Relaxed structures: P41212 SiO2(100) on I-42m Cu2ZnGeSe4(101)

3 cells of SiO2(100) on 3 of Cu2ZnGeSe4(101), with [001] along [11-1]; the film is strained by +2.5% and −0.6% in the plane and +0.0% along its normal. The learned potential PET-MAD placed the film on the substrate, for up to three pairs of terminations. DFT then relaxed up to 6 Å on each side of the interface, with the rest of the substrate held and the rest of the film rigid, and the same atoms of each slab alone.

The interface (Cu30Ge15O96Se60Si48Zn15), relaxed in r2SCAN+rVV10:
264
Lattice="-2.7807 6.2238 0 -13.9038 -6.2238 0 0 0 57.6" pbc="T T F"
Se -12.736 -0.746 6.931
Se -7.174 -0.746 6.931
Se -4.394 5.478 6.931
Se -15.224 -3.108 7.936
Se -9.663 -3.108 7.936
Se -6.882 3.115 7.936
Ge -13.497 1.028 8.05
Ge -7.936 1.028 8.05
Ge -2.374 1.028 8.05
Cu -11.135 -1.332 8.654
Cu -5.574 -1.332 8.654
Cu -2.793 4.892 8.654
Se -12.597 -5.638 9.382
Se -9.816 0.586 9.382
Se -4.255 0.586 9.382
Zn -13.908 -3.601 9.959
Zn -8.346 -3.601 9.959
Zn -5.566 2.623 9.959
Se -12.45 -1.761 10.621
Se -6.888 -1.761 10.621
Se -4.108 4.463 10.621
Cu -13.919 0.043 11.217
Cu -8.357 0.043 11.217
Cu -2.796 0.043 11.217
Se -9.747 -4.347 11.883
Se -6.967 1.877 11.883
Se -1.405 1.877 11.883
Ge -11.123 -2.473 12.481
Ge -5.561 -2.473 12.481
Ge -2.781 3.751 12.481
Se -15.321 -0.576 13.058
Se -9.759 -0.576 13.058
Se -4.198 -0.576 13.058
Cu -13.904 -4.964 13.725
Cu -11.123 1.26 13.725
Cu -5.561 1.26 13.725
Se -12.486 -3.152 14.344
Se -9.706 3.072 14.344
Se -4.144 3.072 14.344
Zn -13.904 -1.231 14.969
Zn -8.342 -1.231 14.969
Zn -2.781 -1.231 14.969
Se -12.486 0.69 15.594
Se -6.925 0.69 15.594
Se -1.363 0.69 15.594
Cu -11.123 -3.721 16.213
Cu -8.342 2.502 16.213
Cu -2.781 2.502 16.213
Se -15.321 -1.885 16.88
Se -9.759 -1.885 16.88
Se -6.979 4.339 16.88
Ge -13.904 -6.212 17.457
Ge -11.123 0.012 17.457
Ge -5.561 0.012 17.457
Se -12.54 -4.315 18.034
Se -9.759 1.909 18.034
Se -4.198 1.909 18.034
Cu -13.904 -2.479 18.701
Cu -8.342 -2.479 18.701
Cu -5.561 3.745 18.701
Se -12.486 -0.667 19.32
Se -6.925 -0.667 19.32
Se -4.144 5.557 19.32
Zn -11.123 -4.97 19.945
Zn -8.342 1.254 19.945
Zn -2.781 1.254 19.945
Se -15.267 -3.049 20.569
Se -9.706 -3.049 20.569
Se -6.925 3.175 20.569
Cu -11.123 -1.237 21.188
Cu -5.561 -1.237 21.188
Cu -2.781 4.987 21.188
Se -15.321 0.6 21.855
Se -9.759 0.6 21.855
Se -4.198 0.6 21.855
Ge -13.904 -3.727 22.432
Ge -8.342 -3.727 22.432
Ge -5.561 2.497 22.432
Se -12.54 -1.83 23.009
Se -6.979 -1.83 23.009
Se -4.198 4.393 23.009
Cu -13.904 0.006 23.676
Cu -8.342 0.006 23.676
Cu -2.781 0.006 23.676
Se -12.486 1.818 24.295
Se -6.925 1.818 24.295
Se -1.363 1.818 24.295
Zn -11.123 -2.485 24.92
Zn -5.561 -2.485 24.92
Zn -2.781 3.739 24.92
Se -15.267 -0.564 25.545
Se -9.706 -0.564 25.545
Se -4.144 -0.564 25.545
Cu -13.948 -4.972 26.207
Cu -11.142 1.237 26.181
Cu -5.607 1.205 26.242
Se -12.516 -3.126 26.821
Se -4.122 2.981 26.83
Se -9.791 3.084 26.843
Ge -13.906 -1.237 27.398
Ge -8.362 -1.235 27.37
Ge -5.487 4.91 27.372
Se -12.583 0.7 28.018
Se -7.122 0.695 28.042
Se -1.209 0.396 28.083
Cu -2.517 2.333 28.476
Cu -11.059 -3.574 28.667
Cu -8.741 2.42 28.875
Se -15.228 -1.88 29.237
Se -9.869 -1.606 29.227
Se -6.897 4.077 29.156
Zn -5.232 -0.045 29.345
Cu -14.178 -3.946 29.499
Zn -11.447 0.454 30.181
Cu -8.25 -2.686 30.356
Se -3.878 1.521 30.461
Se -12.27 -4.615 30.599
Cu -5.831 2.776 30.727
Se -9.688 1.894 30.945
Zn -14.453 -0.678 31.392
O -12.444 -0.414 31.642
O -6.988 2.411 32.162
O -15.7 -1.715 32.313
Si -8.489 -1.565 32.415
O -10.095 -1.394 32.517
O -7.74 -0.155 32.499
Si -12.975 -3.968 32.66
Si -3.784 0.897 32.732
O -14.566 -4.05 32.858
Si -11.658 -1.128 32.885
Si -6.819 1.119 33.036
O -12.434 -2.523 33.11
O -5.298 0.518 33.077
O -3.245 2.34 33.205
Si -1.87 3.226 33.238
O -2.903 -0.308 33.367
O -7.902 -2.606 33.482
O -12.235 -5.078 33.563
O -11.699 -0.346 34.29
O -7.169 1.42 34.601
O -1.78 3.627 34.809
Si -2.661 -0.874 34.89
Si -7.38 -2.914 34.983
O -5.995 3.832 35.11
O -3.826 5.389 35.085
Si -11.929 -5.04 35.155
O -8.59 3.557 35.193
O -13.155 1.552 35.345
O -10.515 1.769 35.312
Si -11.757 0.757 35.47
Si -7.19 2.784 35.475
Si -2.399 4.861 35.636
O -15.132 -0.25 35.716
O -12.805 -3.909 35.888
O -8.198 -1.888 35.906
O -3.432 0.125 35.919
O -11.722 0.14 36.952
O -7.099 2.301 37.026
O -2.609 4.388 37.151
Si -13.152 -3.655 37.445
Si -8.518 -1.58 37.445
Si -3.883 0.494 37.445
O -14.743 -3.854 37.641
O -10.109 -1.78 37.641
O -5.474 0.295 37.641
O -12.733 -2.132 37.786
O -8.099 -0.058 37.786
O -3.464 2.017 37.786
Si -11.523 -1.079 37.985
Si -6.889 0.995 37.985
Si -2.254 3.07 37.985
O -12.353 -4.692 38.388
O -7.718 -2.617 38.388
O -3.084 -0.543 38.388
O -11.511 -0.584 39.519
O -6.876 1.491 39.519
O -2.242 3.565 39.519
Si -11.973 -5.017 39.921
Si -7.338 -2.943 39.921
Si -2.704 -0.868 39.921
O -13.162 1.405 40.117
O -8.527 3.479 40.117
O -3.893 5.554 40.117
O -15.172 -0.316 40.263
O -10.538 1.758 40.263
O -5.903 3.833 40.263
Si -11.747 0.705 40.461
Si -7.113 2.78 40.461
Si -2.478 4.854 40.461
O -12.773 -3.981 40.864
O -8.139 -1.907 40.864
O -3.504 0.168 40.864
O -11.761 0.211 41.996
O -7.126 2.286 41.996
O -2.491 4.361 41.996
Si -13.152 -3.655 42.396
Si -8.518 -1.58 42.396
Si -3.883 0.494 42.396
O -14.743 -3.854 42.593
O -10.109 -1.78 42.593
O -5.474 0.295 42.593
O -12.733 -2.132 42.738
O -8.099 -0.058 42.738
O -3.464 2.017 42.738
Si -11.523 -1.079 42.936
Si -6.889 0.995 42.936
Si -2.254 3.07 42.936
O -12.353 -4.692 43.34
O -7.718 -2.617 43.34
O -3.084 -0.543 43.34
O -11.511 -0.584 44.471
O -6.876 1.491 44.471
O -2.242 3.565 44.471
Si -11.973 -5.017 44.873
Si -7.338 -2.943 44.873
Si -2.704 -0.868 44.873
O -13.162 1.405 45.069
O -8.527 3.479 45.069
O -3.893 5.554 45.069
O -15.172 -0.316 45.214
O -10.538 1.758 45.214
O -5.903 3.833 45.214
Si -11.747 0.705 45.413
Si -7.113 2.78 45.413
Si -2.478 4.854 45.413
O -12.773 -3.981 45.815
O -8.139 -1.907 45.815
O -3.504 0.168 45.815
O -11.728 0.222 46.961
O -7.093 2.297 46.961
O -2.458 4.371 46.961
Si -13.093 -3.676 47.368
Si -8.458 -1.601 47.368
Si -3.823 0.474 47.368
O -14.69 -3.845 47.604
O -10.055 -1.771 47.604
O -5.421 0.304 47.604
O -12.68 -2.139 47.664
O -8.045 -0.064 47.664
O -3.411 2.01 47.664
Si -11.484 -1.098 47.871
Si -6.85 0.977 47.871
Si -2.215 3.051 47.871
O -12.256 -4.728 48.257
O -7.621 -2.654 48.257
O -2.987 -0.579 48.257
O -11.563 -0.489 49.4
O -6.929 1.586 49.4
O -2.294 3.66 49.4
Si -12.16 -4.746 49.92
Si -7.525 -2.671 49.92
Si -2.891 -0.597 49.92
Si -11.829 0.977 49.9
Si -7.195 3.051 49.9
Si -2.56 5.126 49.9
O -15.24 -0.182 50.202
O -13.271 1.474 50.194
O -10.605 1.893 50.202
O -8.637 3.548 50.194
O -5.971 3.968 50.202
O -4.002 5.623 50.194
O -12.982 -3.701 50.661
O -8.347 -1.626 50.661
O -3.713 0.448 50.661
